Relaxed point defects in BaBi2S4 (R-3m)

Each is one defect in a periodic cell, named by the atoms that it adds and removes. Nearby atoms may have rearranged, and its site needn't be the most stable one. Unless it was free, the lattice is the bulk crystal's, which may come from another functional.

One Bi vacancy (Ba9Bi17S36, net moment 1 μB), relaxed in r2SCAN+rVV10:
62
Lattice="6.2309 10.7922 0 -12.4617 0 0 -8.3078 -9.593 13.0126" pbc="T T T"
Ba -6.191 3.522 0.015
Ba 2.1 3.69 0.014
Ba -8.385 -0.055 0.146
Ba -12.417 -0.044 0.104
Ba -4.138 7.169 0.129
S -10.415 1.384 1.924
S -6.375 8.278 1.89
S -6.221 1.109 1.993
S -2.102 1.115 1.983
S -4.139 4.727 1.983
S -0.128 4.826 2.029
S -8.158 4.857 2.01
S -1.985 8.286 1.999
S 2.138 8.332 1.961
Bi -2.258 -1.301 3.675
Bi -6.425 5.949 3.676
Bi -1.858 5.882 3.72
Bi -6.352 -1.154 3.842
Bi 0.127 2.255 3.826
Bi -4.113 2.391 3.844
Bi -8.272 2.218 3.905
Bi 2.069 5.914 3.907
S -11.085 -1.346 4.377
S -4.133 -0.044 5.134
S -2 3.534 5.125
S -6.24 3.611 5.112
S -14.618 -3.685 5.158
S -6.182 -3.722 5.187
S -12.45 -0.161 5.223
S -10.375 3.511 5.22
S -8.141 0.043 5.276
S -12.448 -2.44 7.882
S -8.316 -2.441 7.865
S -4.155 -2.438 7.893
S -10.382 1.16 7.904
S -6.191 1.226 7.889
S -2.028 1.158 7.891
S 0.016 4.741 7.914
S -8.311 4.771 7.892
S -4.141 4.811 7.855
Bi -16.599 -4.844 9.233
Bi -12.449 -4.809 9.24
Bi -8.316 -4.827 9.23
Bi -14.5 -1.217 9.243
Bi -10.376 -1.22 9.247
Bi -6.219 -1.235 9.19
Bi -8.297 2.364 9.238
Bi -4.14 2.377 9.219
Bi -12.447 2.372 9.288
S -6.259 -3.574 11.011
S -4.128 0.03 11.033
S -12.439 -7.251 11.056
S -16.63 -7.23 11.142
S -8.244 -7.209 11.132
S -14.477 -3.661 11.086
S -10.385 -3.645 11.099
S -12.463 -0.069 11.086
S -8.355 0.011 11.078
Ba -4.14 -2.414 12.901
Ba -10.392 -6.071 13.011
Ba -8.307 -2.381 13
Ba -6.235 1.142 13.006
